Relaxed surfaces of LuGaZnO4 (P2/m)

Miller indices refer to the conventional cell with roughly a = 5.9 Å, b = 3.4 Å, c = 8.6 Å, beta = 103.1°. A slab's termination, or an adsorbate's site, needn't be the most stable one. Unless it was free, the lattice is the bulk crystal's, which may come from another functional.

A (001) slab (4 Ga, 4 Lu, 16 O and 4 Zn atoms), relaxed in r2SCAN:
28
Lattice="3.3718 0 0 0 5.8914 0 0 0 30.2464" pbc="T T F"
O 1.686 2.851 7.578
O 0 0.129 7.664
Zn 1.686 4.946 7.9
Ga 0 1.974 7.964
O 0 2.043 9.854
O 1.686 4.828 9.874
Lu 0 5.889 10.795
Lu 1.686 2.963 11.035
O 1.686 0.944 11.892
O 0 3.993 12.048
Zn 1.686 0.957 13.853
Ga 0 3.933 13.961
O 1.686 2.987 14.056
O 0 5.829 14.257
O 0 3.921 15.989
O 1.686 0.871 16.191
Ga 0 5.817 16.285
Zn 1.686 2.902 16.394
O 0 5.757 18.198
O 1.686 2.914 18.354
Lu 1.686 0.896 19.211
Lu 0 3.861 19.452
O 0 1.815 20.393
O 1.686 4.921 20.373
Ga 0 1.884 22.283
Zn 1.686 4.803 22.346
O 0 3.73 22.582
O 1.686 1.008 22.669
